Relaxed structures from a DFT study of the 1/2⟨110⟩ edge dislocation in Ir (Fm-3m)

They can include metastable forms and reference structures, such as a clean host or a free molecule. Learned potentials proposed many of the starting structures, and made any amorphous part.

A clean dipole's atoms and cell (Ir372), relaxed in PBEsol:
372
Lattice="42.242 0 0 0.0736 26.5453 2.3458 0 0 4.6915" pbc="T T T"
Ir 2.472 1.195 0.744
Ir 19.478 1.181 0.745
Ir 5.29 1.331 0.722
Ir 16.654 1.326 0.721
Ir 8.114 1.434 0.692
Ir 13.826 1.433 0.69
Ir 10.966 1.462 0.676
Ir 28.059 7.41 0.742
Ir 30.761 7.368 0.741
Ir 33.464 7.374 0.741
Ir 36.167 7.427 0.741
Ir 25.364 7.494 0.745
Ir 38.864 7.515 0.743
Ir 30.701 0.735 0.817
Ir 33.515 0.746 0.815
Ir 27.894 0.794 0.806
Ir 36.316 0.818 0.8
Ir 25.094 0.904 0.786
Ir 39.111 0.933 0.781
Ir 22.29 1.039 0.766
Ir 41.91 1.062 0.763
Ir 22.683 7.609 0.753
Ir 41.546 7.631 0.75
Ir 1.961 7.767 0.773
Ir 20.029 7.751 0.777
Ir 4.575 7.927 0.82
Ir 17.422 7.923 0.827
Ir 7.149 8.047 0.886
Ir 9.712 8.043 0.947
Ir 14.85 8.037 0.894
Ir 12.286 8.033 0.952
Ir 9.503 3.636 1.392
Ir 12.431 3.63 1.389
Ir 37.651 3.063 1.549
Ir 23.781 3.152 1.537
Ir 40.429 3.177 1.535
Ir 0.972 3.305 1.516
Ir 20.991 3.285 1.517
Ir 3.768 3.442 1.491
Ir 18.19 3.432 1.489
Ir 6.59 3.582 1.455
Ir 15.359 3.582 1.45
Ir 29.44 9.602 1.511
Ir 32.115 9.584 1.509
Ir 34.791 9.612 1.512
Ir 26.768 9.666 1.516
Ir 37.465 9.685 1.517
Ir 24.104 9.769 1.526
Ir 40.131 9.791 1.526
Ir 0.538 9.923 1.542
Ir 21.456 9.903 1.543
Ir 26.91 16.327 1.495
Ir 29.52 16.269 1.467
Ir 32.115 16.257 1.46
Ir 34.716 16.271 1.474
Ir 37.33 16.35 1.507
Ir 24.294 16.46 1.531
Ir 39.951 16.493 1.542
Ir 32.108 2.937 1.562
Ir 26.562 3.038 1.552
Ir 29.336 2.961 1.561
Ir 34.879 2.977 1.56
Ir 3.17 10.07 1.569
Ir 18.827 10.059 1.571
Ir 5.79 10.208 1.604
Ir 16.209 10.2 1.607
Ir 8.403 10.277 1.635
Ir 11.002 10.284 1.647
Ir 13.599 10.269 1.637
Ir 0.343 16.639 1.567
Ir 21.667 16.617 1.561
Ir 2.995 16.768 1.582
Ir 19.022 16.755 1.579
Ir 5.662 16.87 1.59
Ir 8.337 16.937 1.595
Ir 13.687 16.934 1.595
Ir 16.359 16.863 1.589
Ir 11.012 16.958 1.597
Ir 10.974 5.774 1.99
Ir 13.895 5.754 2.035
Ir 8.039 5.76 2.051
Ir 30.828 18.512 2.149
Ir 5.048 5.686 2.223
Ir 16.911 5.678 2.211
Ir 28.263 18.5 2.203
Ir 33.401 18.494 2.166
Ir 35.964 18.504 2.229
Ir 28.002 5.199 2.319
Ir 30.741 5.153 2.322
Ir 33.477 5.16 2.321
Ir 36.217 5.217 2.317
Ir 25.258 5.286 2.312
Ir 38.96 5.31 2.31
Ir 22.504 5.403 2.3
Ir 41.712 5.425 2.3
Ir 19.734 5.538 2.276
Ir 2.233 5.555 2.279
Ir 28.137 11.849 2.283
Ir 30.791 11.809 2.274
Ir 33.445 11.813 2.276
Ir 25.485 11.936 2.297
Ir 36.101 11.864 2.286
Ir 38.754 11.959 2.3
Ir 22.842 12.065 2.315
Ir 41.397 12.088 2.317
Ir 1.791 12.233 2.339
Ir 20.21 12.216 2.339
Ir 25.693 18.596 2.271
Ir 38.542 18.639 2.294
Ir 23.092 18.769 2.325
Ir 41.162 18.796 2.338
Ir 1.235 25.5 2.341
Ir 20.856 25.482 2.344
Ir 4.033 25.627 2.322
Ir 18.051 25.619 2.323
Ir 6.828 25.737 2.303
Ir 15.251 25.735 2.303
Ir 9.631 25.802 2.291
Ir 12.446 25.802 2.291
Ir 4.423 12.374 2.367
Ir 17.581 12.364 2.368
Ir 7.058 12.472 2.398
Ir 9.69 12.511 2.42
Ir 12.317 12.508 2.421
Ir 14.948 12.464 2.4
Ir 1.581 18.929 2.357
Ir 20.444 18.914 2.352
Ir 4.266 19.041 2.364
Ir 17.766 19.033 2.362
Ir 6.964 19.126 2.365
Ir 15.072 19.122 2.365
Ir 9.667 19.172 2.365
Ir 12.37 19.171 2.366
Ir 29.323 25.1 2.42
Ir 32.19 25.08 2.43
Ir 35.034 25.118 2.411
Ir 26.495 25.197 2.39
Ir 37.857 25.23 2.381
Ir 23.669 25.34 2.365
Ir 40.673 25.366 2.36
Ir 9.531 1.459 3.027
Ir 12.404 1.457 3.025
Ir 29.49 14.044 3.037
Ir 32.117 14.028 3.029
Ir 34.748 14.051 3.044
Ir 26.494 0.845 3.142
Ir 37.713 0.872 3.137
Ir 23.692 0.971 3.122
Ir 40.51 0.996 3.118
Ir 1.069 1.128 3.099
Ir 20.885 1.11 3.101
Ir 3.879 1.263 3.078
Ir 18.067 1.255 3.079
Ir 6.701 1.389 3.053
Ir 15.24 1.387 3.051
Ir 26.71 7.447 3.089
Ir 29.41 7.383 3.087
Ir 32.113 7.364 3.087
Ir 34.816 7.395 3.087
Ir 24.021 7.548 3.093
Ir 37.517 7.467 3.087
Ir 40.208 7.57 3.091
Ir 0.637 7.696 3.105
Ir 21.352 7.676 3.108
Ir 3.274 7.843 3.139
Ir 18.718 7.833 3.144
Ir 26.858 14.106 3.064
Ir 37.382 14.126 3.074
Ir 24.226 14.228 3.096
Ir 40.015 14.257 3.102
Ir 0.407 14.403 3.127
Ir 21.597 14.381 3.124
Ir 3.047 14.539 3.146
Ir 18.961 14.526 3.145
Ir 2.803 21.193 3.145
Ir 19.257 21.183 3.148
Ir 5.549 21.295 3.137
Ir 16.507 21.291 3.138
Ir 8.29 21.367 3.132
Ir 11.027 21.393 3.13
Ir 13.764 21.366 3.132
Ir 32.11 0.731 3.163
Ir 29.296 0.757 3.159
Ir 34.917 0.775 3.155
Ir 5.864 8.002 3.197
Ir 16.133 7.996 3.205
Ir 5.697 14.65 3.161
Ir 16.315 14.642 3.161
Ir 8.353 14.717 3.173
Ir 11.008 14.736 3.179
Ir 13.661 14.712 3.174
Ir 24.819 20.912 3.208
Ir 39.512 20.94 3.188
Ir 22.016 21.053 3.165
Ir 42.29 21.072 3.157
Ir 10.999 8.028 3.307
Ir 13.568 8.046 3.272
Ir 8.431 8.058 3.265
Ir 36.662 20.82 3.276
Ir 27.765 20.81 3.358
Ir 33.638 20.771 3.441
Ir 30.734 20.771 3.459
Ir 10.969 3.631 3.728
Ir 5.173 3.512 3.82
Ir 16.78 3.509 3.818
Ir 8.029 3.629 3.769
Ir 13.908 3.623 3.761
Ir 28.217 16.288 3.824
Ir 30.819 16.26 3.807
Ir 33.414 16.26 3.81
Ir 36.022 16.301 3.835
Ir 30.722 2.941 3.908
Ir 33.493 2.95 3.908
Ir 27.949 2.994 3.903
Ir 36.264 3.015 3.901
Ir 25.173 3.092 3.89
Ir 39.039 3.118 3.888
Ir 22.387 3.217 3.873
Ir 41.82 3.239 3.872
Ir 2.369 3.372 3.851
Ir 19.591 3.358 3.85
Ir 28.104 9.628 3.859
Ir 30.778 9.587 3.855
Ir 33.453 9.592 3.856
Ir 36.129 9.643 3.86
Ir 25.434 9.713 3.866
Ir 38.8 9.734 3.866
Ir 22.777 9.832 3.879
Ir 41.458 9.855 3.879
Ir 1.856 9.996 3.9
Ir 20.139 9.979 3.901
Ir 4.481 10.145 3.932
Ir 17.517 10.137 3.934
Ir 25.603 16.385 3.859
Ir 38.64 16.418 3.871
Ir 22.982 16.541 3.894
Ir 41.266 16.568 3.901
Ir 1.667 16.706 3.921
Ir 20.347 16.69 3.917
Ir 4.327 16.823 3.932
Ir 17.692 16.814 3.931
Ir 6.999 16.909 3.939
Ir 15.024 16.904 3.938
Ir 9.675 16.953 3.942
Ir 12.35 16.951 3.943
Ir 40.775 23.189 3.943
Ir 1.323 23.321 3.923
Ir 20.756 23.306 3.928
Ir 4.103 23.441 3.908
Ir 17.969 23.433 3.91
Ir 6.877 23.539 3.896
Ir 15.192 23.536 3.897
Ir 9.648 23.597 3.89
Ir 12.419 23.597 3.89
Ir 14.903 10.245 3.97
Ir 7.097 10.252 3.967
Ir 9.704 10.284 3.989
Ir 12.299 10.28 3.99
Ir 29.259 22.915 4.047
Ir 35.13 22.921 4.019
Ir 26.37 23.011 3.985
Ir 37.974 23.05 3.973
Ir 23.554 23.163 3.952
Ir 32.191 22.91 4.069
Ir 9.523 5.774 4.348
Ir 12.424 5.769 4.343
Ir 6.51 5.732 4.496
Ir 15.419 5.722 4.47
Ir 29.544 18.497 4.518
Ir 32.116 18.512 4.493
Ir 34.682 18.485 4.542
Ir 0.849 5.489 4.638
Ir 21.124 5.469 4.637
Ir 3.635 5.621 4.603
Ir 18.328 5.61 4.599
Ir 29.464 11.823 4.623
Ir 32.117 11.806 4.619
Ir 34.772 11.832 4.626
Ir 26.81 11.887 4.635
Ir 37.428 11.906 4.638
Ir 26.981 18.531 4.583
Ir 37.25 18.558 4.609
Ir 24.4 18.684 4.647
Ir 8.228 25.777 4.641
Ir 11.037 25.812 4.635
Ir 13.85 25.776 4.641
Ir 32.109 5.15 4.668
Ir 26.63 5.238 4.662
Ir 29.373 5.169 4.667
Ir 34.847 5.183 4.666
Ir 23.882 5.342 4.652
Ir 37.588 5.26 4.66
Ir 40.335 5.365 4.651
Ir 24.162 11.997 4.651
Ir 40.077 12.021 4.653
Ir 21.525 12.139 4.671
Ir 0.473 12.16 4.673
Ir 3.107 12.306 4.699
Ir 18.895 12.293 4.699
Ir 5.74 12.431 4.728
Ir 16.265 12.422 4.73
Ir 39.846 18.721 4.665
Ir 21.773 18.845 4.687
Ir 0.247 18.865 4.695
Ir 2.921 18.988 4.707
Ir 19.108 18.977 4.704
Ir 5.614 19.088 4.71
Ir 16.42 19.082 4.709
Ir 8.316 19.154 4.711
Ir 11.019 19.178 4.711
Ir 13.722 19.152 4.711
Ir 36.447 25.168 4.74
Ir 25.082 25.266 4.723
Ir 39.268 25.299 4.716
Ir 22.261 25.412 4.7
Ir 42.076 25.433 4.696
Ir 2.634 25.564 4.677
Ir 19.453 25.552 4.679
Ir 5.431 25.686 4.658
Ir 16.651 25.681 4.659
Ir 8.375 12.498 4.757
Ir 11.004 12.514 4.769
Ir 13.632 12.492 4.759
Ir 27.909 25.14 4.752
Ir 30.75 25.083 4.775
Ir 33.619 25.088 4.769
Ir 30.804 14.031 5.376
Ir 33.431 14.034 5.379
Ir 28.174 14.068 5.394
Ir 36.065 14.081 5.404
Ir 25.541 14.159 5.426
Ir 38.699 14.186 5.434
Ir 22.912 14.304 5.456
Ir 41.332 14.33 5.461
Ir 1.726 14.473 5.483
Ir 20.28 14.456 5.481
Ir 4.371 14.599 5.5
Ir 17.64 14.589 5.5
Ir 7.025 14.689 5.513
Ir 9.681 14.732 5.523
Ir 12.334 14.73 5.524
Ir 14.988 14.683 5.514
Ir 23.41 20.983 5.528
Ir 40.909 21.006 5.515
Ir 1.426 21.134 5.496
Ir 20.635 21.121 5.5
Ir 4.177 21.247 5.486
Ir 17.88 21.24 5.488
Ir 6.92 21.336 5.479
Ir 15.135 21.333 5.48
Ir 9.659 21.386 5.476
Ir 12.395 21.386 5.476
Ir 26.247 20.848 5.604
Ir 38.102 20.874 5.562
Ir 35.137 20.789 5.724
Ir 29.275 20.782 5.778
Ir 32.184 20.768 5.807
Ir 5.491 23.493 6.247
Ir 16.579 23.489 6.248
Ir 8.262 23.574 6.237
Ir 11.033 23.605 6.236
Ir 13.805 23.573 6.238
Ir 36.56 22.978 6.336
Ir 24.957 23.089 6.314
Ir 39.377 23.12 6.302
Ir 22.154 23.236 6.284
Ir 42.171 23.257 6.278
Ir 2.713 23.382 6.26
Ir 19.362 23.371 6.264
Ir 27.795 22.943 6.356
Ir 30.732 22.912 6.413
Ir 33.661 22.906 6.4

A clean dipole's atoms and cell (Ir372), relaxed in PBEsol:
372
Lattice="42.242 0 0 0.07 26.5451 2.3458 0 0 4.6915" pbc="T T T"
Ir 19.672 1.137 0.742
Ir 2.665 1.215 0.731
Ir 5.486 1.348 0.708
Ir 16.85 1.283 0.719
Ir 8.311 1.438 0.678
Ir 11.176 1.45 0.669
Ir 14.023 1.403 0.689
Ir 28.225 7.384 0.734
Ir 30.928 7.353 0.733
Ir 33.631 7.37 0.733
Ir 36.333 7.432 0.734
Ir 25.527 7.46 0.736
Ir 39.027 7.528 0.736
Ir 22.842 7.569 0.742
Ir 41.704 7.649 0.747
Ir 30.894 0.719 0.81
Ir 33.706 0.745 0.805
Ir 28.084 0.764 0.802
Ir 36.504 0.83 0.789
Ir 25.283 0.865 0.783
Ir 39.301 0.95 0.77
Ir 22.481 0.996 0.763
Ir 42.101 1.081 0.751
Ir 20.181 7.704 0.761
Ir 2.111 7.79 0.774
Ir 17.56 7.869 0.805
Ir 4.712 7.954 0.827
Ir 7.282 8.044 0.894
Ir 9.847 8.023 0.949
Ir 12.42 8.03 0.933
Ir 14.983 8.012 0.87
Ir 6.795 3.598 1.434
Ir 9.727 3.623 1.378
Ir 12.657 3.618 1.39
Ir 26.746 3.005 1.547
Ir 23.967 3.113 1.533
Ir 37.835 3.075 1.539
Ir 21.179 3.242 1.514
Ir 40.614 3.194 1.524
Ir 1.16 3.324 1.504
Ir 18.381 3.386 1.489
Ir 3.959 3.463 1.476
Ir 15.561 3.539 1.455
Ir 26.927 9.635 1.507
Ir 29.6 9.582 1.503
Ir 32.275 9.575 1.502
Ir 34.951 9.613 1.505
Ir 24.26 9.731 1.516
Ir 37.624 9.694 1.511
Ir 40.286 9.808 1.521
Ir 0.689 9.945 1.54
Ir 21.607 9.859 1.53
Ir 32.256 16.245 1.454
Ir 27.056 16.295 1.479
Ir 29.662 16.252 1.456
Ir 34.861 16.27 1.473
Ir 24.44 16.414 1.516
Ir 37.477 16.367 1.508
Ir 40.099 16.516 1.541
Ir 21.817 16.572 1.548
Ir 29.519 2.938 1.554
Ir 32.29 2.929 1.555
Ir 35.061 2.981 1.55
Ir 18.974 10.01 1.555
Ir 3.317 10.094 1.569
Ir 5.935 10.22 1.605
Ir 13.742 10.25 1.624
Ir 16.355 10.162 1.59
Ir 8.545 10.27 1.632
Ir 11.142 10.272 1.638
Ir 0.495 16.659 1.563
Ir 19.176 16.715 1.568
Ir 3.151 16.783 1.577
Ir 16.516 16.831 1.58
Ir 5.821 16.878 1.584
Ir 8.496 16.935 1.588
Ir 11.171 16.946 1.589
Ir 13.846 16.911 1.586
Ir 8.276 5.758 2.015
Ir 11.187 5.761 1.983
Ir 14.14 5.73 2.063
Ir 30.965 18.502 2.138
Ir 17.113 5.636 2.228
Ir 5.256 5.7 2.187
Ir 28.397 18.483 2.182
Ir 33.534 18.475 2.172
Ir 36.099 18.514 2.238
Ir 25.83 18.551 2.249
Ir 30.916 5.138 2.315
Ir 28.178 5.172 2.312
Ir 33.652 5.157 2.313
Ir 36.392 5.224 2.309
Ir 25.435 5.252 2.306
Ir 39.138 5.323 2.3
Ir 22.683 5.363 2.296
Ir 41.892 5.443 2.289
Ir 19.921 5.495 2.276
Ir 2.422 5.574 2.262
Ir 28.292 11.824 2.273
Ir 30.945 11.794 2.265
Ir 33.6 11.809 2.27
Ir 25.638 11.901 2.286
Ir 36.256 11.869 2.282
Ir 22.993 12.022 2.302
Ir 38.907 11.975 2.296
Ir 41.548 12.109 2.314
Ir 20.359 12.169 2.324
Ir 1.94 12.256 2.338
Ir 23.239 18.72 2.308
Ir 38.684 18.666 2.299
Ir 41.315 18.817 2.336
Ir 20.6 18.872 2.34
Ir 21.045 25.439 2.34
Ir 40.861 25.385 2.348
Ir 1.421 25.518 2.329
Ir 4.219 25.644 2.31
Ir 18.239 25.577 2.32
Ir 7.015 25.746 2.292
Ir 15.438 25.7 2.3
Ir 9.821 25.798 2.282
Ir 12.635 25.781 2.285
Ir 17.729 12.322 2.353
Ir 4.573 12.391 2.367
Ir 15.098 12.436 2.385
Ir 7.207 12.474 2.397
Ir 9.838 12.503 2.415
Ir 12.466 12.491 2.41
Ir 1.741 18.946 2.352
Ir 17.928 18.997 2.353
Ir 4.429 19.053 2.357
Ir 7.129 19.129 2.358
Ir 15.236 19.094 2.356
Ir 9.833 19.165 2.358
Ir 12.536 19.153 2.358
Ir 29.519 25.077 2.417
Ir 32.392 25.069 2.42
Ir 35.226 25.128 2.396
Ir 26.687 25.158 2.389
Ir 38.049 25.249 2.369
Ir 23.861 25.295 2.363
Ir 6.898 1.401 3.038
Ir 12.607 1.438 3.022
Ir 9.736 1.451 3.016
Ir 29.639 14.025 3.026
Ir 32.266 14.018 3.023
Ir 27.007 14.075 3.049
Ir 34.898 14.051 3.043
Ir 26.683 0.808 3.139
Ir 35.106 0.781 3.144
Ir 23.883 0.929 3.119
Ir 37.902 0.888 3.125
Ir 40.7 1.014 3.106
Ir 1.261 1.148 3.087
Ir 21.078 1.066 3.098
Ir 18.263 1.21 3.076
Ir 4.075 1.284 3.066
Ir 15.437 1.349 3.051
Ir 26.875 7.417 3.08
Ir 29.576 7.363 3.079
Ir 32.279 7.355 3.079
Ir 34.982 7.396 3.079
Ir 24.183 7.511 3.084
Ir 37.682 7.476 3.08
Ir 21.508 7.634 3.095
Ir 40.369 7.586 3.086
Ir 0.792 7.717 3.103
Ir 18.864 7.783 3.125
Ir 3.418 7.87 3.143
Ir 37.532 14.14 3.073
Ir 24.375 14.184 3.081
Ir 21.746 14.335 3.11
Ir 40.165 14.279 3.101
Ir 0.557 14.425 3.125
Ir 19.112 14.484 3.133
Ir 3.199 14.557 3.143
Ir 16.468 14.608 3.15
Ir 0.226 21.09 3.146
Ir 19.434 21.144 3.143
Ir 2.979 21.208 3.135
Ir 5.723 21.304 3.128
Ir 13.937 21.341 3.125
Ir 16.682 21.257 3.132
Ir 8.463 21.367 3.123
Ir 11.199 21.38 3.122
Ir 29.487 0.733 3.153
Ir 32.302 0.724 3.155
Ir 6 8.016 3.206
Ir 13.701 8.034 3.249
Ir 16.269 7.954 3.181
Ir 5.851 14.658 3.157
Ir 8.508 14.714 3.168
Ir 11.162 14.724 3.171
Ir 13.815 14.689 3.163
Ir 36.875 20.83 3.237
Ir 25.012 20.869 3.218
Ir 22.198 21.01 3.164
Ir 39.699 20.959 3.171
Ir 8.564 8.042 3.271
Ir 11.135 8.017 3.297
Ir 28.005 20.783 3.39
Ir 33.865 20.765 3.411
Ir 30.944 20.757 3.455
Ir 8.254 3.624 3.744
Ir 11.187 3.62 3.722
Ir 19.781 3.313 3.849
Ir 2.558 3.393 3.837
Ir 5.37 3.535 3.804
Ir 16.977 3.461 3.819
Ir 14.129 3.6 3.771
Ir 30.938 9.573 3.847
Ir 33.613 9.588 3.849
Ir 30.959 16.247 3.798
Ir 25.748 16.345 3.843
Ir 28.361 16.265 3.811
Ir 33.557 16.251 3.807
Ir 36.168 16.309 3.835
Ir 30.905 2.925 3.9
Ir 33.676 2.949 3.899
Ir 28.133 2.966 3.897
Ir 36.447 3.024 3.891
Ir 25.358 3.055 3.886
Ir 39.224 3.133 3.877
Ir 22.575 3.176 3.87
Ir 42.007 3.258 3.86
Ir 28.263 9.603 3.85
Ir 36.288 9.649 3.853
Ir 25.592 9.679 3.856
Ir 38.957 9.748 3.861
Ir 22.931 9.791 3.868
Ir 20.288 9.932 3.887
Ir 41.611 9.874 3.875
Ir 2.005 10.019 3.899
Ir 17.663 10.09 3.918
Ir 4.627 10.165 3.933
Ir 38.787 16.44 3.871
Ir 23.13 16.493 3.879
Ir 20.499 16.646 3.905
Ir 41.416 16.589 3.899
Ir 1.821 16.724 3.917
Ir 4.485 16.835 3.927
Ir 17.848 16.777 3.92
Ir 7.158 16.912 3.932
Ir 9.834 16.946 3.935
Ir 12.509 16.934 3.934
Ir 15.182 16.876 3.929
Ir 40.961 23.209 3.931
Ir 1.506 23.338 3.912
Ir 20.942 23.263 3.925
Ir 18.153 23.394 3.906
Ir 4.285 23.455 3.897
Ir 7.057 23.546 3.886
Ir 15.373 23.505 3.892
Ir 9.828 23.592 3.882
Ir 12.6 23.577 3.883
Ir 15.047 10.216 3.954
Ir 7.242 10.255 3.967
Ir 9.845 10.274 3.984
Ir 12.44 10.265 3.98
Ir 35.334 22.932 3.997
Ir 26.565 22.966 3.987
Ir 23.741 23.118 3.951
Ir 38.163 23.071 3.958
Ir 29.479 22.9 4.051
Ir 32.409 22.896 4.057
Ir 9.738 5.764 4.332
Ir 12.641 5.753 4.348
Ir 6.764 5.735 4.437
Ir 15.668 5.694 4.512
Ir 29.679 18.492 4.499
Ir 32.252 18.493 4.492
Ir 34.816 18.478 4.549
Ir 24.061 5.304 4.647
Ir 21.305 5.427 4.634
Ir 40.514 5.381 4.641
Ir 1.03 5.508 4.624
Ir 3.83 5.641 4.582
Ir 18.523 5.565 4.603
Ir 29.619 11.803 4.613
Ir 32.272 11.796 4.612
Ir 34.928 11.833 4.621
Ir 26.965 11.857 4.624
Ir 37.582 11.917 4.634
Ir 24.314 11.956 4.639
Ir 27.116 18.5 4.561
Ir 24.541 18.632 4.627
Ir 37.388 18.581 4.616
Ir 5.617 25.7 4.646
Ir 14.038 25.748 4.637
Ir 8.416 25.779 4.631
Ir 11.229 25.799 4.628
Ir 29.547 5.148 4.66
Ir 32.284 5.141 4.66
Ir 26.807 5.207 4.655
Ir 35.022 5.185 4.657
Ir 37.764 5.27 4.651
Ir 40.229 12.04 4.65
Ir 21.675 12.093 4.658
Ir 0.624 12.182 4.671
Ir 19.044 12.246 4.684
Ir 3.256 12.327 4.698
Ir 5.89 12.44 4.728
Ir 16.414 12.386 4.714
Ir 13.781 12.47 4.745
Ir 39.994 18.745 4.667
Ir 21.925 18.8 4.673
Ir 0.404 18.884 4.692
Ir 19.267 18.938 4.694
Ir 3.083 19.002 4.701
Ir 16.583 19.05 4.701
Ir 5.778 19.095 4.703
Ir 13.886 19.129 4.703
Ir 8.481 19.153 4.704
Ir 11.184 19.166 4.704
Ir 25.274 25.222 4.72
Ir 36.638 25.183 4.727
Ir 39.457 25.318 4.704
Ir 22.451 25.368 4.697
Ir 19.641 25.509 4.676
Ir 42.263 25.452 4.684
Ir 2.821 25.582 4.665
Ir 16.838 25.642 4.656
Ir 8.524 12.494 4.754
Ir 11.152 12.501 4.761
Ir 28.101 25.107 4.751
Ir 30.954 25.068 4.769
Ir 33.813 25.087 4.756
Ir 28.324 14.044 5.381
Ir 30.952 14.017 5.367
Ir 33.581 14.028 5.376
Ir 25.691 14.122 5.411
Ir 36.215 14.088 5.403
Ir 38.849 14.206 5.433
Ir 23.061 14.257 5.442
Ir 20.43 14.411 5.468
Ir 41.482 14.352 5.46
Ir 1.877 14.493 5.48
Ir 4.524 14.613 5.496
Ir 17.792 14.55 5.488
Ir 7.18 14.692 5.508
Ir 9.835 14.725 5.517
Ir 12.488 14.713 5.514
Ir 15.142 14.654 5.503
Ir 23.6 20.939 5.53
Ir 38.294 20.892 5.54
Ir 41.088 21.025 5.501
Ir 20.813 21.079 5.497
Ir 1.603 21.151 5.486
Ir 18.056 21.204 5.483
Ir 4.352 21.26 5.477
Ir 7.094 21.341 5.471
Ir 15.309 21.303 5.474
Ir 9.832 21.38 5.468
Ir 12.568 21.367 5.469
Ir 26.473 20.816 5.635
Ir 35.384 20.791 5.67
Ir 29.493 20.763 5.787
Ir 32.394 20.756 5.794
Ir 2.896 23.399 6.25
Ir 5.671 23.505 6.237
Ir 13.986 23.546 6.232
Ir 16.761 23.453 6.244
Ir 8.443 23.576 6.229
Ir 11.214 23.593 6.228
Ir 25.147 23.042 6.313
Ir 36.755 22.999 6.32
Ir 39.563 23.14 6.289
Ir 22.34 23.192 6.282
Ir 0.114 23.275 6.266
Ir 19.546 23.33 6.26
Ir 28.004 22.912 6.364
Ir 30.947 22.899 6.407
Ir 33.883 22.897 6.377
